Relaxed point defects in UPr7N8 (Fm-3m)

Each is one defect in a periodic cell, named by the atoms that it adds and removes. Nearby atoms may have rearranged, and its site needn't be the most stable one. Unless it was free, the lattice is the bulk crystal's, which may come from another functional.

One N vacancy (N31Pr28U4, net moment 3.8 μB), relaxed in r2SCAN+rVV10:
63
Lattice="0 10.2892 0 -10.2892 0 0 0 0 10.2892" pbc="T T T"
U -10.286 0.003 0.003
N -7.911 0.014 0.014
Pr -5.153 0.008 0.008
N -2.362 0.001 0.001
N -10.275 2.378 0.014
N -5.159 2.767 0.014
Pr -10.281 5.136 0.008
N -7.522 5.13 0.014
U -5.148 5.141 0.003
N -2.783 5.143 0.001
N -5.146 7.507 0.001
N -10.288 7.927 0.001
N -10.275 0.014 2.378
N -5.159 5.13 2.378
Pr -5.011 2.572 2.572
N -2.572 2.572 2.572
Pr -0.134 2.572 2.572
Pr -2.572 5.176 2.572
Pr -7.717 5.279 2.572
N -7.717 7.717 2.572
Pr -5.113 7.717 2.572
N -2.572 7.717 2.572
Pr -0.032 7.717 2.572
Pr -7.717 10.155 2.572
Pr -2.572 10.257 2.572
N -5.159 0.014 2.767
N -10.275 5.13 2.767
Pr -10.281 0.008 5.136
N -7.522 0.014 5.13
U -5.148 0.003 5.141
N -2.783 0.001 5.143
N -5.159 2.378 5.13
N -10.275 2.767 5.13
U -10.286 5.141 5.141
N -7.911 5.13 5.13
Pr -5.153 5.136 5.136
N -2.362 5.143 5.143
N -10.288 7.507 5.143
N -5.146 7.927 5.143
Pr -2.572 2.572 5.176
Pr -7.717 7.717 5.176
Pr -2.572 7.717 5.153
Pr -7.717 2.572 5.279
N -5.146 0.001 7.507
N -10.288 5.143 7.507
N -7.717 2.572 7.717
Pr -5.113 2.572 7.717
N -2.572 2.572 7.717
Pr -0.032 2.572 7.717
Pr -7.717 5.176 7.717
Pr -2.572 5.153 7.717
N -7.717 7.717 7.717
Pr -5.136 7.717 7.717
N -2.572 7.717 7.717
Pr -0.008 7.717 7.717
Pr -7.717 10.257 7.717
Pr -2.572 10.281 7.717
N -10.288 0.001 7.927
N -5.146 5.143 7.927
Pr -7.717 2.572 10.155
Pr -2.572 2.572 10.257
Pr -7.717 7.717 10.257
Pr -2.572 7.717 10.281
